Relaxed structures from a DFT study of one Y atom on free-standing monolayer 1H-MoS2 with a vacancy of one Mo and all its six S neighbours

They can include metastable forms and reference structures, such as a clean host or a free molecule. Learned potentials proposed many of the starting structures, and made any amorphous part.

A slab (Mo26S48Y, net moment 1 μB), relaxed in r2SCAN+rVV10:
75
Lattice="14.2758 8.2421 0 -14.2758 8.2421 0 0 0 17" pbc="T T F"
S -2.943 1.699 6.946
S 2.942 1.699 6.947
S -1.547 4.517 6.924
S 1.545 4.517 6.924
S -9.592 7.323 6.924
S 9.59 7.323 6.924
S -3.14 12.887 6.923
S 3.138 12.887 6.923
S -0.001 13.087 6.945
S -4.712 4.512 6.979
S 4.71 4.512 6.98
S -7.905 4.564 6.96
S 7.903 4.564 6.961
S -6.346 7.308 6.971
S -3.157 7.336 6.97
S 3.155 7.336 6.971
S 6.344 7.308 6.971
S -0.001 7.357 6.961
S -8.014 10.066 6.979
S -4.776 10.083 6.97
S -1.553 10.148 6.979
S 1.551 10.148 6.979
S 4.774 10.083 6.97
S 8.012 10.067 6.979
Mo -1.367 2.693 8.446
Mo 1.365 2.693 8.446
Mo -11.261 8.079 8.446
Mo 11.259 8.079 8.445
Mo -1.65 13.955 8.444
Mo 1.649 13.955 8.444
Mo -4.62 2.667 8.51
Mo 4.619 2.667 8.51
Mo -9.533 5.503 8.49
Mo -6.318 5.463 8.52
Mo -3.14 5.466 8.501
Mo -0.001 5.478 8.491
Mo 3.138 5.466 8.502
Mo 6.316 5.463 8.521
Mo 9.531 5.503 8.49
Mo -7.974 8.228 8.501
Mo -4.759 8.242 8.521
Mo 4.758 8.242 8.521
Mo 7.972 8.228 8.501
Mo -1.573 8.282 8.52
Mo 1.571 8.282 8.52
Mo -6.387 10.982 8.52
Mo -3.164 11.033 8.501
Mo 3.163 11.033 8.501
Mo 6.385 10.982 8.52
Mo -0.001 11.15 8.509
Y -0.002 0 9.634
S -1.532 4.469 10.026
S 1.53 4.469 10.026
S -9.641 7.334 10.026
S 9.639 7.334 10.025
S -3.104 12.925 10.025
S 3.103 12.925 10.025
S -2.738 1.58 10.077
S 2.738 1.581 10.077
S -4.693 4.511 10.055
S 4.691 4.512 10.056
S -7.93 4.578 10.061
S 7.928 4.578 10.061
S -6.363 7.316 10.063
S -3.155 7.316 10.063
S -0.001 7.329 10.061
S 3.153 7.317 10.063
S 6.362 7.316 10.064
S -8.023 10.05 10.056
S -4.759 10.095 10.063
S 4.758 10.095 10.063
S 8.022 10.05 10.055
S -1.562 10.166 10.055
S 1.559 10.166 10.055
S -0.001 13.324 10.076
